Relaxed structures: HfNi4Au

In HfNi4Au, every Ni atom was replaced by Cu or Pd. Each began in the structure of HfNi4Au, and the atoms and the lattice relaxed within its symmetry.

HfNi4Au (F-43m), relaxed in BLYP (Quantum ESPRESSO):
{"group": "F-43m", "cell": {"a": 6.924}, "sites": [["Au", "4c", 0.25, 0.25, 0.25], ["Hf", "4a", 0, 0, 0], ["Ni", "16e", 0.1248, 0.1248, 0.6248]]}

HfNi4Au (F-43m), relaxed in OFR2 (VASP):
{"group": "F-43m", "cell": {"a": 6.72}, "sites": [["Au", "4c", 0.25, 0.25, 0.25], ["Hf", "4a", 0, 0, 0], ["Ni", "16e", 0.1246, 0.1246, 0.6246]]}

HfNi4Au (F-43m), relaxed in vdW-DF-C09 (SIESTA):
{"group": "F-43m", "cell": {"a": 6.725}, "sites": [["Au", "4c", 0.25, 0.25, 0.25], ["Hf", "4a", 0, 0, 0], ["Ni", "16e", 0.1245, 0.1245, 0.6245]]}

HfCu4Au (F-43m), relaxed in BLYP (Quantum ESPRESSO):
{"group": "F-43m", "cell": {"a": 7.079}, "sites": [["Au", "4c", 0.25, 0.25, 0.25], ["Cu", "16e", 0.125, 0.125, 0.625], ["Hf", "4a", 0, 0, 0]]}

HfCu4Au (F-43m), relaxed in r2SCAN+rVV10 (VASP):
{"group": "F-43m", "cell": {"a": 6.864}, "sites": [["Au", "4c", 0.25, 0.25, 0.25], ["Cu", "16e", 0.1248, 0.1248, 0.6248], ["Hf", "4a", 0, 0, 0]]}

HfCu4Au (F-43m), relaxed in OFR2 (VASP):
{"group": "F-43m", "cell": {"a": 6.852}, "sites": [["Au", "4c", 0.25, 0.25, 0.25], ["Cu", "16e", 0.1248, 0.1248, 0.6248], ["Hf", "4a", 0, 0, 0]]}

HfCu4Au (F-43m), relaxed in vdW-DF-C09 (SIESTA):
{"group": "F-43m", "cell": {"a": 6.844}, "sites": [["Au", "4c", 0.25, 0.25, 0.25], ["Cu", "16e", 0.1248, 0.1248, 0.6248], ["Hf", "4a", 0, 0, 0]]}

HfPd4Au (F-43m), unstable to distortion according to a learned potential, relaxed in PBEsol (our DFT code):
{"group": "F-43m", "cell": {"a": 7.277}, "sites": [["Au", "4c", 0.25, 0.25, 0.25], ["Hf", "4a", 0, 0, 0], ["Pd", "16e", 0.1248, 0.1248, 0.6248]]}

HfPd4Au (F-43m), unstable to distortion according to a learned potential, relaxed in BLYP (Quantum ESPRESSO):
{"group": "F-43m", "cell": {"a": 7.521}, "sites": [["Au", "4c", 0.25, 0.25, 0.25], ["Hf", "4a", 0, 0, 0], ["Pd", "16e", 0.125, 0.125, 0.625]]}

HfPd4Au (F-43m), unstable to distortion according to a learned potential, relaxed in r2SCAN+rVV10 (VASP):
{"group": "F-43m", "cell": {"a": 7.304}, "sites": [["Au", "4c", 0.25, 0.25, 0.25], ["Hf", "4a", 0, 0, 0], ["Pd", "16e", 0.1248, 0.1248, 0.6248]]}

HfPd4Au (F-43m), unstable to distortion according to a learned potential, relaxed in OFR2 (VASP):
{"group": "F-43m", "cell": {"a": 7.279}, "sites": [["Au", "4c", 0.25, 0.25, 0.25], ["Hf", "4a", 0, 0, 0], ["Pd", "16e", 0.1248, 0.1248, 0.6248]]}

HfPd4Au (F-43m), unstable to distortion according to a learned potential, relaxed in HSE06 (our DFT code):
{"group": "F-43m", "cell": {"a": 7.33}, "sites": [["Au", "4c", 0.25, 0.25, 0.25], ["Hf", "4a", 0, 0, 0], ["Pd", "16e", 0.1248, 0.1248, 0.6248]]}

HfPd4Au (F-43m), unstable to distortion according to a learned potential, relaxed in vdW-DF-C09 (SIESTA):
{"group": "F-43m", "cell": {"a": 7.281}, "sites": [["Au", "4c", 0.25, 0.25, 0.25], ["Hf", "4a", 0, 0, 0], ["Pd", "16e", 0.1248, 0.1248, 0.6248]]}

HfCu4Au (F-43m), held on the lattice of HfNi4Au, relaxed in r2SCAN (our DFT code):
{"group": "F-43m", "cell": {"a": 6.749}, "sites": [["Au", "4c", 0.25, 0.25, 0.25], ["Cu", "16e", 0.1248, 0.1248, 0.6248], ["Hf", "4a", 0, 0, 0]]}

HfCu4Au (F-43m), held on the lattice of HfNi4Au, relaxed in PBEsol (our DFT code):
{"group": "F-43m", "cell": {"a": 6.723}, "sites": [["Au", "4c", 0.25, 0.25, 0.25], ["Cu", "16e", 0.1248, 0.1248, 0.6248], ["Hf", "4a", 0, 0, 0]]}

HfCu4Au (F-43m), held on the lattice of HfNi4Au, relaxed in BLYP (Quantum ESPRESSO):
{"group": "F-43m", "cell": {"a": 6.924}, "sites": [["Au", "4c", 0.25, 0.25, 0.25], ["Cu", "16e", 0.1249, 0.1249, 0.6249], ["Hf", "4a", 0, 0, 0]]}

HfCu4Au (F-43m), held on the lattice of HfNi4Au, relaxed in r2SCAN+rVV10 (VASP):
{"group": "F-43m", "cell": {"a": 6.727}, "sites": [["Au", "4c", 0.25, 0.25, 0.25], ["Cu", "16e", 0.1248, 0.1248, 0.6248], ["Hf", "4a", 0, 0, 0]]}

HfCu4Au (F-43m), held on the lattice of HfNi4Au, relaxed in OFR2 (VASP):
{"group": "F-43m", "cell": {"a": 6.72}, "sites": [["Au", "4c", 0.25, 0.25, 0.25], ["Cu", "16e", 0.1248, 0.1248, 0.6248], ["Hf", "4a", 0, 0, 0]]}

HfCu4Au (F-43m), held on the lattice of HfNi4Au, relaxed in HSE06 (our DFT code):
{"group": "F-43m", "cell": {"a": 6.755}, "sites": [["Au", "4c", 0.25, 0.25, 0.25], ["Cu", "16e", 0.1247, 0.1247, 0.6247], ["Hf", "4a", 0, 0, 0]]}

HfCu4Au (F-43m), held on the lattice of HfNi4Au, relaxed in vdW-DF-C09 (SIESTA):
{"group": "F-43m", "cell": {"a": 6.725}, "sites": [["Au", "4c", 0.25, 0.25, 0.25], ["Cu", "16e", 0.1247, 0.1247, 0.6247], ["Hf", "4a", 0, 0, 0]]}
